Relaxed structures from a DFT study of these cases:
- a 2-atom Ni cluster on Ru(0001)
- a single Ni adatom on Ru(0001)
- a 3-atom Ni cluster on Ru(0001)
- a 4-atom Ni cluster on Ru(0001)
- a 5-atom Ni cluster on Ru(0001)
- a 6-atom Ni cluster on Ru(0001)

They can include metastable forms and reference structures, such as a clean host or a free molecule. Learned potentials proposed many of the starting structures, and made any amorphous part.

A slab (NiRu64, net moment 1.1 μB), relaxed in r2SCAN+rVV10 with the first 32 atoms held:
65
Lattice="10.7864 0 0 5.3932 9.3413 0 0 0 24.9" pbc="T T F"
Ru 0 0 2
Ru 2.697 0 2
Ru 5.393 0 2
Ru 8.09 0 2
Ru 1.348 2.335 2
Ru 4.045 2.335 2
Ru 6.742 2.335 2
Ru 9.438 2.335 2
Ru 2.697 4.671 2
Ru 5.393 4.671 2
Ru 8.09 4.671 2
Ru 10.786 4.671 2
Ru 4.045 7.006 2
Ru 6.742 7.006 2
Ru 9.438 7.006 2
Ru 12.135 7.006 2
Ru 2.697 1.557 4.127
Ru 5.393 1.557 4.127
Ru 8.09 1.557 4.127
Ru 10.786 1.557 4.127
Ru 4.045 3.892 4.127
Ru 6.742 3.892 4.127
Ru 9.438 3.892 4.127
Ru 12.135 3.892 4.127
Ru 5.393 6.228 4.127
Ru 8.09 6.228 4.127
Ru 10.786 6.228 4.127
Ru 13.483 6.228 4.127
Ru 6.742 8.563 4.127
Ru 9.438 8.563 4.127
Ru 12.135 8.563 4.127
Ru 14.831 8.563 4.127
Ru 2.698 0.001 6.246
Ru 5.395 0.003 6.247
Ru 8.093 0.001 6.246
Ru 1.35 2.334 6.244
Ru 4.048 2.336 6.247
Ru 6.743 2.336 6.247
Ru 9.44 2.333 6.243
Ru 2.701 4.674 6.243
Ru 5.396 4.674 6.246
Ru 8.089 4.674 6.243
Ru 9.438 7.008 6.244
Ru 12.14 7.008 6.243
Ru 10.788 4.672 6.263
Ru 4.051 7.01 6.256
Ru 6.74 7.01 6.257
Ru 5.396 9.339 6.257
Ru 2.688 1.574 8.307
Ru 5.395 1.558 8.301
Ru 8.101 1.572 8.307
Ru 10.788 1.555 8.313
Ru 9.35 3.841 8.338
Ru 12.225 3.844 8.339
Ru 4.028 3.894 8.306
Ru 6.76 3.895 8.306
Ru 5.395 6.222 8.31
Ru 8.089 6.23 8.313
Ru 13.488 6.231 8.312
Ru 10.789 6.329 8.34
Ru 9.448 8.547 8.307
Ru 12.128 8.547 8.306
Ru 6.749 8.568 8.31
Ru 14.827 8.568 8.31
Ni 10.785 4.669 10.032

A slab (NiRu64), relaxed in RPBE with the first 32 atoms held:
65
Lattice="10.9376 0 0 5.4688 9.4723 0 0 0 25.2491" pbc="T T F"
Ru 0 0 2.028
Ru 2.735 0 2.028
Ru 5.469 0 2.028
Ru 8.203 0 2.028
Ru 1.367 2.368 2.028
Ru 4.102 2.368 2.028
Ru 6.837 2.368 2.028
Ru 9.57 2.368 2.028
Ru 2.735 4.737 2.028
Ru 5.469 4.737 2.028
Ru 8.203 4.737 2.028
Ru 10.937 4.737 2.028
Ru 4.102 7.104 2.028
Ru 6.836 7.104 2.028
Ru 9.57 7.104 2.028
Ru 12.305 7.104 2.028
Ru 2.735 1.579 4.185
Ru 5.469 1.579 4.185
Ru 8.203 1.579 4.185
Ru 10.937 1.579 4.185
Ru 4.102 3.947 4.185
Ru 6.836 3.947 4.185
Ru 9.57 3.947 4.185
Ru 12.305 3.947 4.185
Ru 5.469 6.315 4.185
Ru 8.203 6.315 4.185
Ru 10.937 6.315 4.185
Ru 13.672 6.315 4.185
Ru 6.837 8.683 4.185
Ru 9.57 8.683 4.185
Ru 12.305 8.683 4.185
Ru 15.039 8.683 4.185
Ru 2.733 -0.001 6.335
Ru 5.469 0.001 6.334
Ru 8.204 -0.001 6.335
Ru 1.368 2.365 6.33
Ru 4.102 2.368 6.334
Ru 6.835 2.368 6.334
Ru 9.569 2.365 6.33
Ru 2.737 4.737 6.33
Ru 5.469 4.737 6.334
Ru 8.2 4.737 6.33
Ru 10.938 4.736 6.344
Ru 4.105 7.106 6.344
Ru 6.832 7.106 6.344
Ru 9.568 7.107 6.33
Ru 12.307 7.107 6.33
Ru 5.469 9.468 6.344
Ru 2.724 1.596 8.419
Ru 5.469 1.579 8.413
Ru 8.213 1.596 8.419
Ru 10.938 1.573 8.425
Ru 4.081 3.947 8.419
Ru 6.856 3.947 8.419
Ru 9.492 3.902 8.45
Ru 12.383 3.902 8.45
Ru 5.469 6.308 8.422
Ru 8.198 6.318 8.425
Ru 13.677 6.318 8.425
Ru 10.938 6.405 8.45
Ru 6.842 8.686 8.422
Ru 9.58 8.665 8.419
Ru 12.295 8.665 8.419
Ru 15.033 8.686 8.422
Ni 10.938 4.736 10.209

A slab (Ni2Ru64, net moment 2.5 μB), relaxed in r2SCAN+rVV10 with the first 32 atoms held:
66
Lattice="10.7864 0 0 5.3932 9.3413 0 0 0 24.9" pbc="T T F"
Ru 0 0 2
Ru 2.697 0 2
Ru 5.393 0 2
Ru 8.09 0 2
Ru 1.348 2.335 2
Ru 4.045 2.335 2
Ru 6.742 2.335 2
Ru 9.438 2.335 2
Ru 2.697 4.671 2
Ru 5.393 4.671 2
Ru 8.09 4.671 2
Ru 10.786 4.671 2
Ru 4.045 7.006 2
Ru 6.742 7.006 2
Ru 9.438 7.006 2
Ru 12.135 7.006 2
Ru 2.697 1.557 4.127
Ru 5.393 1.557 4.127
Ru 8.09 1.557 4.127
Ru 10.786 1.557 4.127
Ru 4.045 3.892 4.127
Ru 6.742 3.892 4.127
Ru 9.438 3.892 4.127
Ru 12.135 3.892 4.127
Ru 5.393 6.228 4.127
Ru 8.09 6.228 4.127
Ru 10.786 6.228 4.127
Ru 13.483 6.228 4.127
Ru 6.742 8.563 4.127
Ru 9.438 8.563 4.127
Ru 12.135 8.563 4.127
Ru 14.831 8.563 4.127
Ru 2.699 -0.001 6.246
Ru 5.392 -0.001 6.24
Ru 1.354 2.34 6.248
Ru 6.728 2.343 6.229
Ru 8.09 4.672 6.241
Ru 4.043 6.998 6.248
Ru 6.743 7.004 6.246
Ru 9.438 7.006 6.25
Ru 5.399 9.338 6.235
Ru 4.042 2.337 6.254
Ru 9.443 2.34 6.25
Ru 2.699 4.669 6.263
Ru 5.39 4.673 6.253
Ru 10.787 4.667 6.251
Ru 12.138 7.008 6.251
Ru 13.481 9.335 6.25
Ru 10.863 1.517 8.34
Ru 2.684 1.553 8.306
Ru 5.399 1.562 8.305
Ru 8.028 1.593 8.315
Ru 4.053 3.888 8.31
Ru 6.741 3.885 8.305
Ru 9.438 3.934 8.338
Ru 12.131 3.896 8.318
Ru 5.391 6.241 8.306
Ru 8.101 6.209 8.302
Ru 10.784 6.229 8.309
Ru 13.478 6.229 8.318
Ru 12.1 8.544 8.338
Ru 14.903 8.516 8.34
Ru 6.732 8.569 8.307
Ru 9.46 8.562 8.302
Ni 8.257 0.069 10.138
Ni 9.463 2.158 10.137

A slab (Ni2Ru64), relaxed in RPBE with the first 32 atoms held:
66
Lattice="10.9376 0 0 5.4688 9.4723 0 0 0 25.2491" pbc="T T F"
Ru 0 0 2.028
Ru 2.735 0 2.028
Ru 5.469 0 2.028
Ru 8.203 0 2.028
Ru 1.367 2.368 2.028
Ru 4.102 2.368 2.028
Ru 6.837 2.368 2.028
Ru 9.57 2.368 2.028
Ru 2.735 4.737 2.028
Ru 5.469 4.737 2.028
Ru 8.203 4.737 2.028
Ru 10.937 4.737 2.028
Ru 4.102 7.104 2.028
Ru 6.836 7.104 2.028
Ru 9.57 7.104 2.028
Ru 12.305 7.104 2.028
Ru 2.735 1.579 4.185
Ru 5.469 1.579 4.185
Ru 8.203 1.579 4.185
Ru 10.937 1.579 4.185
Ru 4.102 3.947 4.185
Ru 6.836 3.947 4.185
Ru 9.57 3.947 4.185
Ru 12.305 3.947 4.185
Ru 5.469 6.315 4.185
Ru 8.203 6.315 4.185
Ru 10.937 6.315 4.185
Ru 13.672 6.315 4.185
Ru 6.837 8.683 4.185
Ru 9.57 8.683 4.185
Ru 12.305 8.683 4.185
Ru 15.039 8.683 4.185
Ru 2.736 0 6.333
Ru 1.374 2.372 6.336
Ru 4.099 2.369 6.341
Ru 6.826 2.374 6.32
Ru 9.574 2.373 6.338
Ru 2.738 4.734 6.349
Ru 5.467 4.738 6.34
Ru 8.204 4.737 6.329
Ru 10.939 4.734 6.336
Ru 4.102 7.097 6.336
Ru 6.837 7.103 6.333
Ru 9.57 7.105 6.333
Ru 12.307 7.104 6.336
Ru 5.476 9.468 6.326
Ru 10.937 9.471 6.329
Ru 13.669 9.467 6.337
Ru 2.721 1.574 8.418
Ru 5.476 1.586 8.418
Ru 8.15 1.609 8.445
Ru 4.113 3.94 8.422
Ru 6.834 3.938 8.418
Ru 9.573 3.994 8.448
Ru 12.303 3.952 8.428
Ru 5.466 6.329 8.418
Ru 8.215 6.298 8.413
Ru 10.934 6.317 8.417
Ru 13.666 6.314 8.428
Ru 6.821 8.692 8.419
Ru 9.591 8.681 8.413
Ru 12.266 8.658 8.448
Ru 11.014 1.544 8.454
Ru 15.107 8.635 8.454
Ni 8.317 0.039 10.281
Ni 9.594 2.25 10.276

A slab (Ni3Ru64, net moment 4.5 μB), relaxed in r2SCAN+rVV10 with the first 32 atoms held:
67
Lattice="10.7864 0 0 5.3932 9.3413 0 0 0 24.9" pbc="T T F"
Ru 0 0 2
Ru 2.697 0 2
Ru 5.393 0 2
Ru 8.09 0 2
Ru 1.348 2.335 2
Ru 4.045 2.335 2
Ru 6.742 2.335 2
Ru 9.438 2.335 2
Ru 2.697 4.671 2
Ru 5.393 4.671 2
Ru 8.09 4.671 2
Ru 10.786 4.671 2
Ru 4.045 7.006 2
Ru 6.742 7.006 2
Ru 9.438 7.006 2
Ru 12.135 7.006 2
Ru 2.697 1.557 4.127
Ru 5.393 1.557 4.127
Ru 8.09 1.557 4.127
Ru 10.786 1.557 4.127
Ru 4.045 3.892 4.127
Ru 6.742 3.892 4.127
Ru 9.438 3.892 4.127
Ru 12.135 3.892 4.127
Ru 5.393 6.228 4.127
Ru 8.09 6.228 4.127
Ru 10.786 6.228 4.127
Ru 13.483 6.228 4.127
Ru 6.742 8.563 4.127
Ru 9.438 8.563 4.127
Ru 12.135 8.563 4.127
Ru 14.831 8.563 4.127
Ru 2.708 0.007 6.243
Ru 8.078 0.007 6.243
Ru 10.787 0.013 6.243
Ru 1.349 2.333 6.244
Ru 9.437 2.334 6.244
Ru 2.699 4.671 6.244
Ru 5.393 4.657 6.243
Ru 8.088 4.671 6.244
Ru 10.786 4.671 6.249
Ru 6.753 7 6.243
Ru 9.437 7.008 6.245
Ru 12.136 7.007 6.245
Ru 14.82 7 6.243
Ru 5.393 0.002 6.258
Ru 4.047 2.334 6.259
Ru 6.739 2.334 6.258
Ru 2.691 1.554 8.311
Ru 5.393 1.557 8.311
Ru 8.095 1.554 8.311
Ru 10.786 1.591 8.336
Ru 4.044 3.899 8.31
Ru 6.742 3.899 8.31
Ru 9.44 3.893 8.303
Ru 12.133 3.893 8.303
Ru 5.394 6.161 8.326
Ru 8.118 6.21 8.336
Ru 10.786 6.226 8.303
Ru 13.455 6.211 8.336
Ru 6.798 8.596 8.328
Ru 9.433 8.559 8.311
Ru 12.14 8.559 8.311
Ru 14.774 8.597 8.326
Ni 4.201 7.096 10.212
Ni 6.59 7.094 10.212
Ni 5.394 9.168 10.212

A slab (Ni3Ru64, net moment 4.5 μB), relaxed in r2SCAN+rVV10 with the first 32 atoms held:
67
Lattice="10.7864 0 0 5.3932 9.3413 0 0 0 24.9" pbc="T T F"
Ru 0 0 2
Ru 2.697 0 2
Ru 5.393 0 2
Ru 8.09 0 2
Ru 1.348 2.335 2
Ru 4.045 2.335 2
Ru 6.742 2.335 2
Ru 9.438 2.335 2
Ru 2.697 4.671 2
Ru 5.393 4.671 2
Ru 8.09 4.671 2
Ru 10.786 4.671 2
Ru 4.045 7.006 2
Ru 6.742 7.006 2
Ru 9.438 7.006 2
Ru 12.135 7.006 2
Ru 2.697 1.557 4.127
Ru 5.393 1.557 4.127
Ru 8.09 1.557 4.127
Ru 10.786 1.557 4.127
Ru 4.045 3.892 4.127
Ru 6.742 3.892 4.127
Ru 9.438 3.892 4.127
Ru 12.135 3.892 4.127
Ru 5.393 6.228 4.127
Ru 8.09 6.228 4.127
Ru 10.786 6.228 4.127
Ru 13.483 6.228 4.127
Ru 6.742 8.563 4.127
Ru 9.438 8.563 4.127
Ru 12.135 8.563 4.127
Ru 14.831 8.563 4.127
Ru 0.002 0.001 6.244
Ru 5.392 0.001 6.244
Ru 8.09 0 6.25
Ru 4.056 2.329 6.243
Ru 6.74 2.337 6.244
Ru 9.44 2.337 6.245
Ru 12.124 2.329 6.242
Ru 5.405 4.678 6.243
Ru 10.775 4.678 6.243
Ru 13.483 4.684 6.242
Ru 4.045 7.004 6.244
Ru 12.134 7.004 6.244
Ru 8.09 9.328 6.243
Ru 8.09 4.674 6.259
Ru 6.744 7.005 6.259
Ru 9.436 7.005 6.259
Ru 2.697 1.492 8.327
Ru 5.421 1.541 8.336
Ru 10.759 1.541 8.336
Ru 8.09 1.556 8.303
Ru 4.102 3.925 8.327
Ru 6.737 3.889 8.31
Ru 9.444 3.889 8.31
Ru 12.078 3.925 8.326
Ru 5.388 6.225 8.31
Ru 8.09 6.228 8.311
Ru 10.792 6.225 8.31
Ru 13.483 6.26 8.336
Ru 6.741 8.569 8.31
Ru 9.439 8.569 8.31
Ru 12.136 8.564 8.303
Ru 14.83 8.564 8.303
Ni 1.503 2.425 10.214
Ni 3.892 2.424 10.214
Ni 2.697 4.494 10.214

A slab (Ni3Ru64), relaxed in RPBE with the first 32 atoms held:
67
Lattice="10.9376 0 0 5.4688 9.4723 0 0 0 25.2491" pbc="T T F"
Ru 0 0 2.028
Ru 2.735 0 2.028
Ru 5.469 0 2.028
Ru 8.203 0 2.028
Ru 1.367 2.368 2.028
Ru 4.102 2.368 2.028
Ru 6.837 2.368 2.028
Ru 9.57 2.368 2.028
Ru 2.735 4.737 2.028
Ru 5.469 4.737 2.028
Ru 8.203 4.737 2.028
Ru 10.937 4.737 2.028
Ru 4.102 7.104 2.028
Ru 6.836 7.104 2.028
Ru 9.57 7.104 2.028
Ru 12.305 7.104 2.028
Ru 2.735 1.579 4.185
Ru 5.469 1.579 4.185
Ru 8.203 1.579 4.185
Ru 10.937 1.579 4.185
Ru 4.102 3.947 4.185
Ru 6.836 3.947 4.185
Ru 9.57 3.947 4.185
Ru 12.305 3.947 4.185
Ru 5.469 6.315 4.185
Ru 8.203 6.315 4.185
Ru 10.937 6.315 4.185
Ru 13.672 6.315 4.185
Ru 6.837 8.683 4.185
Ru 9.57 8.683 4.185
Ru 12.305 8.683 4.185
Ru 15.039 8.683 4.185
Ru 0.001 0 6.331
Ru 5.468 0 6.331
Ru 8.203 0 6.334
Ru 4.113 2.362 6.333
Ru 6.836 2.369 6.331
Ru 9.571 2.369 6.331
Ru 12.294 2.362 6.333
Ru 5.48 4.743 6.331
Ru 8.203 4.739 6.345
Ru 10.927 4.743 6.331
Ru 13.672 4.749 6.333
Ru 4.102 7.104 6.331
Ru 6.839 7.103 6.345
Ru 9.568 7.103 6.346
Ru 12.304 7.104 6.331
Ru 8.203 9.46 6.331
Ru 5.499 1.561 8.447
Ru 8.203 1.575 8.413
Ru 10.908 1.562 8.447
Ru 6.83 3.946 8.422
Ru 9.576 3.946 8.422
Ru 5.465 6.311 8.422
Ru 8.203 6.315 8.423
Ru 10.942 6.311 8.422
Ru 13.672 6.35 8.447
Ru 6.838 8.688 8.422
Ru 9.569 8.689 8.422
Ru 12.308 8.685 8.413
Ru 15.036 8.685 8.413
Ru 2.734 1.509 8.455
Ru 4.162 3.982 8.455
Ru 12.244 3.982 8.455
Ni 1.474 2.43 10.32
Ni 3.994 2.43 10.32
Ni 2.734 4.612 10.32

A slab (Ni4Ru64, net moment 4.6 μB), relaxed in r2SCAN+rVV10 with the first 32 atoms held:
68
Lattice="10.7864 0 0 5.3932 9.3413 0 0 0 24.9" pbc="T T F"
Ru 0 0 2
Ru 2.697 0 2
Ru 5.393 0 2
Ru 8.09 0 2
Ru 1.348 2.335 2
Ru 4.045 2.335 2
Ru 6.742 2.335 2
Ru 9.438 2.335 2
Ru 2.697 4.671 2
Ru 5.393 4.671 2
Ru 8.09 4.671 2
Ru 10.786 4.671 2
Ru 4.045 7.006 2
Ru 6.742 7.006 2
Ru 9.438 7.006 2
Ru 12.135 7.006 2
Ru 2.697 1.557 4.127
Ru 5.393 1.557 4.127
Ru 8.09 1.557 4.127
Ru 10.786 1.557 4.127
Ru 4.045 3.892 4.127
Ru 6.742 3.892 4.127
Ru 9.438 3.892 4.127
Ru 12.135 3.892 4.127
Ru 5.393 6.228 4.127
Ru 8.09 6.228 4.127
Ru 10.786 6.228 4.127
Ru 13.483 6.228 4.127
Ru 6.742 8.563 4.127
Ru 9.438 8.563 4.127
Ru 12.135 8.563 4.127
Ru 14.831 8.563 4.127
Ru 10.787 0.003 6.241
Ru 1.351 2.337 6.246
Ru 4.045 2.324 6.245
Ru 9.438 2.335 6.25
Ru 5.402 4.648 6.228
Ru 8.093 4.67 6.24
Ru 10.789 4.672 6.246
Ru 13.473 4.665 6.246
Ru 6.759 7.016 6.245
Ru 12.125 7.012 6.245
Ru 14.816 7.025 6.229
Ru 5.395 0.001 6.264
Ru 8.087 0.001 6.252
Ru 6.74 2.333 6.252
Ru 9.434 7.01 6.259
Ru 8.091 9.336 6.258
Ru 2.687 1.551 8.311
Ru 5.388 1.568 8.313
Ru 8.094 1.559 8.303
Ru 10.797 1.556 8.306
Ru 4.076 3.828 8.329
Ru 6.772 3.871 8.336
Ru 9.442 3.902 8.306
Ru 12.121 3.884 8.343
Ru 5.388 6.225 8.271
Ru 8.127 6.205 8.341
Ru 10.777 6.222 8.311
Ru 13.443 6.287 8.329
Ru 6.741 8.607 8.342
Ru 9.44 8.564 8.319
Ru 12.142 8.553 8.313
Ru 14.828 8.6 8.336
Ni 2.913 4.796 10.181
Ni 5.347 4.814 10.232
Ni 4.146 6.893 10.232
Ni 6.621 6.938 10.181

A slab (Ni4Ru64, net moment 5.1 μB), relaxed in r2SCAN+rVV10 with the first 32 atoms held:
68
Lattice="10.7864 0 0 5.3932 9.3413 0 0 0 24.9" pbc="T T F"
Ru 0 0 2
Ru 2.697 0 2
Ru 5.393 0 2
Ru 8.09 0 2
Ru 1.348 2.335 2
Ru 4.045 2.335 2
Ru 6.742 2.335 2
Ru 9.438 2.335 2
Ru 2.697 4.671 2
Ru 5.393 4.671 2
Ru 8.09 4.671 2
Ru 10.786 4.671 2
Ru 4.045 7.006 2
Ru 6.742 7.006 2
Ru 9.438 7.006 2
Ru 12.135 7.006 2
Ru 2.697 1.557 4.127
Ru 5.393 1.557 4.127
Ru 8.09 1.557 4.127
Ru 10.786 1.557 4.127
Ru 4.045 3.892 4.127
Ru 6.742 3.892 4.127
Ru 9.438 3.892 4.127
Ru 12.135 3.892 4.127
Ru 5.393 6.228 4.127
Ru 8.09 6.228 4.127
Ru 10.786 6.228 4.127
Ru 13.483 6.228 4.127
Ru 6.742 8.563 4.127
Ru 9.438 8.563 4.127
Ru 12.135 8.563 4.127
Ru 14.831 8.563 4.127
Ru -0.001 0 6.249
Ru 2.697 0 6.249
Ru 4.032 2.343 6.243
Ru 9.451 2.343 6.244
Ru 6.741 2.351 6.241
Ru 5.394 4.67 6.249
Ru 8.089 4.67 6.25
Ru 4.045 7.007 6.249
Ru 9.438 7.007 6.249
Ru 12.135 6.991 6.243
Ru 10.773 9.334 6.24
Ru 13.496 9.334 6.241
Ru 12.134 2.339 6.257
Ru 10.79 4.669 6.256
Ru 13.48 4.669 6.256
Ru 6.741 7.006 6.253
Ru 2.7 1.555 8.313
Ru 5.343 1.586 8.301
Ru 8.139 1.586 8.3
Ru 10.781 1.555 8.313
Ru 4.049 3.89 8.313
Ru 6.741 3.909 8.343
Ru 9.434 3.889 8.313
Ru 12.134 3.892 8.312
Ru 5.392 6.228 8.31
Ru 8.091 6.228 8.31
Ru 10.787 6.232 8.312
Ru 13.482 6.232 8.313
Ru 12.135 8.505 8.3
Ru 6.742 8.563 8.31
Ru 9.423 8.554 8.343
Ru 14.847 8.553 8.343
Ni 5.547 0.086 10.259
Ni 7.938 0.089 10.256
Ni 6.742 2.157 10.26
Ni 6.745 0.775 12.086

A slab (Ni4Ru64), relaxed in RPBE with the first 32 atoms held:
68
Lattice="10.9376 0 0 5.4688 9.4723 0 0 0 25.2491" pbc="T T F"
Ru 0 0 2.028
Ru 2.735 0 2.028
Ru 5.469 0 2.028
Ru 8.203 0 2.028
Ru 1.367 2.368 2.028
Ru 4.102 2.368 2.028
Ru 6.837 2.368 2.028
Ru 9.57 2.368 2.028
Ru 2.735 4.737 2.028
Ru 5.469 4.737 2.028
Ru 8.203 4.737 2.028
Ru 10.937 4.737 2.028
Ru 4.102 7.104 2.028
Ru 6.836 7.104 2.028
Ru 9.57 7.104 2.028
Ru 12.305 7.104 2.028
Ru 2.735 1.579 4.185
Ru 5.469 1.579 4.185
Ru 8.203 1.579 4.185
Ru 10.937 1.579 4.185
Ru 4.102 3.947 4.185
Ru 6.836 3.947 4.185
Ru 9.57 3.947 4.185
Ru 12.305 3.947 4.185
Ru 5.469 6.315 4.185
Ru 8.203 6.315 4.185
Ru 10.937 6.315 4.185
Ru 13.672 6.315 4.185
Ru 6.837 8.683 4.185
Ru 9.57 8.683 4.185
Ru 12.305 8.683 4.185
Ru 15.039 8.683 4.185
Ru 5.471 0.001 6.35
Ru 8.2 0.001 6.338
Ru 10.938 0.004 6.33
Ru 1.368 2.369 6.331
Ru 4.102 2.357 6.332
Ru 6.835 2.365 6.338
Ru 9.571 2.368 6.335
Ru 5.477 4.719 6.321
Ru 8.207 4.735 6.33
Ru 10.939 4.737 6.331
Ru 13.662 4.731 6.334
Ru 6.851 7.113 6.334
Ru 9.57 7.109 6.344
Ru 12.296 7.11 6.332
Ru 15.028 7.12 6.322
Ru 8.207 9.47 6.344
Ru 2.727 1.573 8.421
Ru 5.462 1.59 8.424
Ru 8.21 1.583 8.414
Ru 10.946 1.579 8.415
Ru 6.863 3.922 8.446
Ru 9.575 3.954 8.415
Ru 5.471 6.316 8.416
Ru 8.242 6.297 8.45
Ru 10.928 6.312 8.421
Ru 6.84 8.726 8.45
Ru 9.576 8.686 8.43
Ru 12.311 8.671 8.424
Ru 15.031 8.72 8.446
Ru 4.132 3.882 8.451
Ru 12.283 3.934 8.45
Ru 13.631 6.373 8.451
Ni 2.886 4.823 10.307
Ni 6.75 7.055 10.325
Ni 5.414 4.854 10.369
Ni 4.176 6.998 10.368

A slab (Ni4Ru64, net moment 2.8 μB), relaxed in RPBE with the first 32 atoms held:
68
Lattice="10.9376 0 0 5.4688 9.4723 0 0 0 25.2491" pbc="T T F"
Ru 0 0 2.028
Ru 2.735 0 2.028
Ru 5.469 0 2.028
Ru 8.203 0 2.028
Ru 1.367 2.368 2.028
Ru 4.102 2.368 2.028
Ru 6.837 2.368 2.028
Ru 9.57 2.368 2.028
Ru 2.735 4.737 2.028
Ru 5.469 4.737 2.028
Ru 8.203 4.737 2.028
Ru 10.937 4.737 2.028
Ru 4.102 7.104 2.028
Ru 6.836 7.104 2.028
Ru 9.57 7.104 2.028
Ru 12.305 7.104 2.028
Ru 2.735 1.579 4.185
Ru 5.469 1.579 4.185
Ru 8.203 1.579 4.185
Ru 10.937 1.579 4.185
Ru 4.102 3.947 4.185
Ru 6.836 3.947 4.185
Ru 9.57 3.947 4.185
Ru 12.305 3.947 4.185
Ru 5.469 6.315 4.185
Ru 8.203 6.315 4.185
Ru 10.937 6.315 4.185
Ru 13.672 6.315 4.185
Ru 6.837 8.683 4.185
Ru 9.57 8.683 4.185
Ru 12.305 8.683 4.185
Ru 15.039 8.683 4.185
Ru -0.001 -0.001 6.333
Ru 2.736 -0.001 6.334
Ru 4.09 2.375 6.335
Ru 6.836 2.384 6.326
Ru 9.582 2.375 6.335
Ru 12.305 2.373 6.344
Ru 5.47 4.735 6.333
Ru 8.202 4.736 6.333
Ru 10.942 4.734 6.344
Ru 13.668 4.734 6.344
Ru 6.836 7.104 6.337
Ru 9.57 7.106 6.334
Ru 12.305 7.091 6.335
Ru 15.039 7.106 6.333
Ru 10.924 9.465 6.327
Ru 13.686 9.465 6.327
Ru 2.738 1.577 8.423
Ru 5.416 1.61 8.427
Ru 8.257 1.61 8.427
Ru 10.935 1.577 8.423
Ru 4.105 3.945 8.423
Ru 9.567 3.945 8.423
Ru 12.305 3.947 8.424
Ru 5.47 6.316 8.417
Ru 8.201 6.316 8.418
Ru 10.937 6.319 8.423
Ru 13.672 6.319 8.423
Ru 12.305 8.621 8.427
Ru 6.836 8.681 8.418
Ru 6.836 3.962 8.454
Ru 9.557 8.675 8.455
Ru 15.053 8.675 8.455
Ni 5.595 0.073 10.365
Ni 8.077 0.072 10.365
Ni 6.836 2.222 10.366
Ni 6.836 0.788 12.236

A slab (Ni5Ru64, net moment 5.7 μB), relaxed in r2SCAN+rVV10 with the first 32 atoms held:
69
Lattice="10.7864 0 0 5.3932 9.3413 0 0 0 24.9" pbc="T T F"
Ru 0 0 2
Ru 2.697 0 2
Ru 5.393 0 2
Ru 8.09 0 2
Ru 1.348 2.335 2
Ru 4.045 2.335 2
Ru 6.742 2.335 2
Ru 9.438 2.335 2
Ru 2.697 4.671 2
Ru 5.393 4.671 2
Ru 8.09 4.671 2
Ru 10.786 4.671 2
Ru 4.045 7.006 2
Ru 6.742 7.006 2
Ru 9.438 7.006 2
Ru 12.135 7.006 2
Ru 2.697 1.557 4.127
Ru 5.393 1.557 4.127
Ru 8.09 1.557 4.127
Ru 10.786 1.557 4.127
Ru 4.045 3.892 4.127
Ru 6.742 3.892 4.127
Ru 9.438 3.892 4.127
Ru 12.135 3.892 4.127
Ru 5.393 6.228 4.127
Ru 8.09 6.228 4.127
Ru 10.786 6.228 4.127
Ru 13.483 6.228 4.127
Ru 6.742 8.563 4.127
Ru 9.438 8.563 4.127
Ru 12.135 8.563 4.127
Ru 14.831 8.563 4.127
Ru 2.697 0.001 6.246
Ru 4.025 2.341 6.24
Ru 6.763 2.348 6.221
Ru 9.45 2.341 6.242
Ru 8.101 4.679 6.241
Ru 13.476 4.672 6.248
Ru 4.045 7.006 6.243
Ru 12.132 7 6.248
Ru 10.781 9.322 6.24
Ru 10.785 0.002 6.25
Ru 1.353 2.339 6.255
Ru 5.394 4.68 6.252
Ru 10.788 4.672 6.259
Ru 6.742 7.004 6.25
Ru 9.444 7.008 6.255
Ru 13.491 9.338 6.252
Ru 2.672 1.539 8.34
Ru 5.401 1.562 8.283
Ru 8.134 1.613 8.331
Ru 10.795 1.553 8.309
Ru 3.978 3.897 8.336
Ru 6.812 3.902 8.331
Ru 9.425 3.885 8.305
Ru 12.145 3.896 8.312
Ru 8.091 6.237 8.309
Ru 10.795 6.234 8.312
Ru 13.488 6.231 8.312
Ru 5.387 6.261 8.347
Ru 12.105 8.503 8.336
Ru 14.857 8.54 8.347
Ru 6.731 8.557 8.31
Ru 9.41 8.551 8.34
Ni 5.452 0.168 10.24
Ni 7.868 0.152 10.194
Ni 4.22 2.303 10.24
Ni 5.415 4.403 10.193
Ni 6.655 2.286 10.264
